Relaxed structures: Cmcm Pd3S(001) on P42/mnm CrO2(100)

2 cells of Pd3S(001) on 3 of CrO2(100), with [010] along [01-1]; the film is strained by +2.0% and −4.3% in the plane and +2.8% along its normal. The learned potential PET-MAD placed the film on the substrate, for up to three pairs of terminations. DFT then relaxed up to 6 Å on each side of the interface, with the rest of the substrate held and the rest of the film rigid, and the same atoms of each slab alone.

The interface (18 Cr, 36 O, 24 Pd and 8 S atoms), relaxed in r2SCAN+rVV10:
86
Lattice="2.9141 4.4063 0 -5.8283 4.4063 0 0 0 38.4" pbc="T T F"
O 0 1.333 6.569
O -2.914 5.74 6.569
O 0 5.74 6.569
Cr -1.457 2.203 7.439
Cr 1.457 2.203 7.439
Cr -1.457 6.609 7.439
O -2.914 3.073 8.309
O 0 3.073 8.309
O -2.914 7.479 8.309
O -4.371 5.276 8.773
O -1.457 5.276 8.773
O 1.457 5.276 8.773
Cr 0 0 9.642
Cr -2.914 4.406 9.642
Cr 0 4.406 9.642
O -4.371 3.537 10.512
O -1.457 3.537 10.512
O 1.457 3.537 10.512
O 0 1.333 10.976
O -2.914 5.74 10.976
O 0 5.74 10.976
Cr -1.457 2.203 11.845
Cr 1.457 2.203 11.845
Cr -1.457 6.609 11.845
O -2.914 3.073 12.715
O 0 3.073 12.715
O -2.914 7.479 12.715
O -4.371 5.276 13.179
O -1.457 5.276 13.179
O 1.457 5.276 13.179
Cr -2.913 4.399 14.026
Cr -0.003 4.396 14.03
Cr -2.916 8.806 14.029
O -4.371 3.53 14.884
O -1.459 3.519 14.888
O 1.453 3.531 14.897
O 0.008 1.303 15.428
O -2.913 5.72 15.419
O -0.014 5.721 15.412
Cr -1.462 2.194 16.21
Cr -4.362 6.62 16.227
Cr -1.468 6.635 16.212
O -2.914 3.143 17.085
O -0.012 3.129 17.084
O -2.912 7.551 17.093
O -4.356 5.413 17.735
O -1.448 5.412 17.699
O 1.435 5.389 17.706
Cr -2.892 4.335 18.358
Cr -0.014 4.331 18.35
Cr -2.92 8.777 18.405
O 1.395 3.646 19.353
O -4.323 3.697 19.381
O -1.475 3.743 19.361
Pd 0.77 2.012 20.474
Pd -1.485 6.474 20.575
Pd -1.845 2.591 21.787
S -0.384 0.73 21.906
Pd 0.386 4.293 22
S -1.778 4.899 22.066
Pd -3.944 4.499 22.407
Pd -3.183 7.247 22.502
Pd 0.29 2.045 23.664
Pd -0.91 6.267 23.654
Pd -5.288 4.005 25.165
Pd -3.188 5.726 25.207
S -3.086 3.308 25.295
S 1.289 3.313 25.308
Pd 1.182 5.673 25.346
Pd -0.943 3.985 25.368
Pd 0.394 1.923 26.895
Pd -1.063 6.33 26.895
S -0.482 0.545 28.491
Pd -1.851 2.572 28.548
Pd -4.087 4.275 28.521
Pd 0.285 4.275 28.521
S -1.939 4.952 28.491
Pd -3.308 6.979 28.548
Pd 0.377 1.862 30.147
Pd -1.081 6.268 30.147
Pd -1.036 3.829 31.507
Pd -2.493 8.236 31.507
Pd -3.261 5.536 31.667
Pd 1.11 5.536 31.667
S -3.172 3.171 31.871
S 1.199 3.171 31.871

The strained slab of Cmcm Pd3S(001) alone (24 Pd and 8 S atoms), relaxed in r2SCAN+rVV10:
32
Lattice="2.9141 4.4063 0 -5.8283 4.4063 0 0 0 24" pbc="T T F"
Pd -1.724 7.242 6.517
Pd -4.222 5.814 6.596
S -1.931 4.972 7.028
S -0.532 0.741 7.135
Pd 0.263 4.192 7.235
Pd -1.944 2.558 7.287
Pd -3.318 7.746 8.58
Pd -3.524 4.343 8.669
Pd -1.11 5.985 9.008
Pd 0.172 1.906 9.062
S -3.192 3.097 10.649
S 1.187 3.248 10.713
Pd -1.085 3.897 10.846
Pd 1.096 5.571 10.782
Pd -3.235 5.798 10.9
Pd -5.293 4.032 11.044
Pd 0.333 1.93 12.438
Pd -1.124 6.336 12.438
S -0.542 0.552 14.034
S -1.999 4.958 14.034
Pd -1.911 2.579 14.091
Pd -4.147 4.282 14.064
Pd 0.224 4.282 14.064
Pd -3.368 6.985 14.091
Pd 0.316 1.868 15.69
Pd -1.141 6.274 15.69
Pd -1.097 3.836 17.05
Pd -2.554 8.242 17.05
Pd -3.322 5.542 17.21
Pd 1.049 5.542 17.21
S -3.233 3.177 17.414
S 1.139 3.178 17.414

The interface (18 Cr, 36 O, 24 Pd and 8 S atoms), relaxed in r2SCAN+rVV10:
86
Lattice="2.9141 4.4063 0 -5.8283 4.4063 0 0 0 40.32" pbc="T T F"
O 0 1.333 7.32
O -2.914 5.74 7.32
O 0 5.74 7.32
Cr -1.457 2.203 8.19
Cr 1.457 2.203 8.19
Cr -1.457 6.609 8.19
O -2.914 3.073 9.06
O 0 3.073 9.06
O -2.914 7.479 9.06
O -4.371 5.276 9.524
O -1.457 5.276 9.524
O 1.457 5.276 9.524
Cr 0 0 10.393
Cr -2.914 4.406 10.393
Cr 0 4.406 10.393
O -4.371 3.537 11.263
O -1.457 3.537 11.263
O 1.457 3.537 11.263
O 0 1.333 11.727
O -2.914 5.74 11.727
O 0 5.74 11.727
Cr -1.457 2.203 12.596
Cr 1.457 2.203 12.596
Cr -1.457 6.609 12.596
O -2.914 3.073 13.466
O 0 3.073 13.466
O -2.914 7.479 13.466
O -4.371 5.276 13.93
O -1.457 5.276 13.93
O 1.457 5.276 13.93
Cr -2.914 4.403 14.776
Cr 0 4.401 14.784
Cr -2.919 8.803 14.782
O -1.463 3.538 15.648
O 1.456 3.518 15.649
O -4.368 3.544 15.658
O -2.895 5.728 16.146
O -0.028 1.316 16.151
O 0.007 5.734 16.169
Cr -4.369 6.562 16.931
Cr -1.483 2.236 16.978
Cr -1.428 6.639 16.983
O 0.001 3.131 17.817
O -2.919 7.504 17.85
O -2.911 3.139 17.894
O -4.395 5.365 18.372
O -1.418 5.384 18.416
O 1.46 5.408 18.506
Cr 0.02 4.273 19.092
Cr -2.945 8.725 19.089
Cr -2.896 4.468 19.186
O 1.377 3.575 20.059
O -1.334 3.759 20.121
O -4.489 3.848 20.163
S -2.513 5.901 21.76
S -1.048 1.459 21.913
Pd 1.132 2.231 21.918
Pd -2.5 8.301 22.101
Pd -1.166 3.742 22.317
Pd -0.419 6.432 22.486
Pd -3.331 4.756 23.588
Pd 1.196 4.545 23.656
Pd -1.854 2.68 25.011
Pd -1.054 5.347 25.164
Pd -3.284 7.06 25.212
Pd 0.385 0.955 25.257
S 0.304 3.301 25.334
S -4.055 3.373 25.274
Pd -3.197 4.781 26.853
Pd 1.175 4.781 26.853
S -0.864 1.754 28.457
Pd -3.089 2.424 28.477
Pd 1.283 2.424 28.477
Pd -5.327 4.131 28.481
Pd -0.956 4.131 28.481
S -2.321 6.161 28.457
Pd -3.188 4.806 30.089
Pd 1.183 4.806 30.089
Pd 0.427 1.121 31.65
Pd -1.813 2.825 31.64
Pd -1.03 5.528 31.65
Pd -3.271 7.231 31.64
S -4.045 3.464 31.776
S 0.326 3.464 31.776
Pd -3.162 4.923 33.197
Pd 1.209 4.923 33.197

The strained slab of Cmcm Pd3S(001) alone (24 Pd and 8 S atoms), relaxed in r2SCAN+rVV10:
32
Lattice="2.9141 4.4063 0 -5.8283 4.4063 0 0 0 25.6" pbc="T T F"
S -0.773 1.411 7.103
S -2.23 5.818 7.102
Pd -0.879 3.765 7.447
Pd -2.335 8.172 7.444
Pd -4.465 6.464 7.572
Pd -0.094 6.463 7.575
Pd -3.033 4.523 8.892
Pd 1.34 4.521 8.892
Pd -1.655 2.514 10.433
Pd -3.112 6.921 10.435
Pd -5.232 5.208 10.453
Pd -0.861 5.208 10.452
S -3.869 3.202 10.557
S 0.502 3.202 10.557
Pd -2.984 4.608 12.119
Pd 1.388 4.608 12.119
S -0.651 1.581 13.723
Pd -2.876 2.251 13.743
Pd -5.114 3.958 13.748
Pd -0.743 3.958 13.748
S -2.109 5.988 13.723
Pd -4.333 6.657 13.743
Pd -2.975 4.633 15.356
Pd 1.396 4.633 15.356
Pd -1.601 2.652 16.907
Pd -5.189 5.355 16.917
Pd -0.817 5.355 16.917
Pd -3.058 7.058 16.907
S -3.832 3.291 17.043
S 0.539 3.291 17.043
Pd -2.949 4.749 18.464
Pd 1.422 4.75 18.464
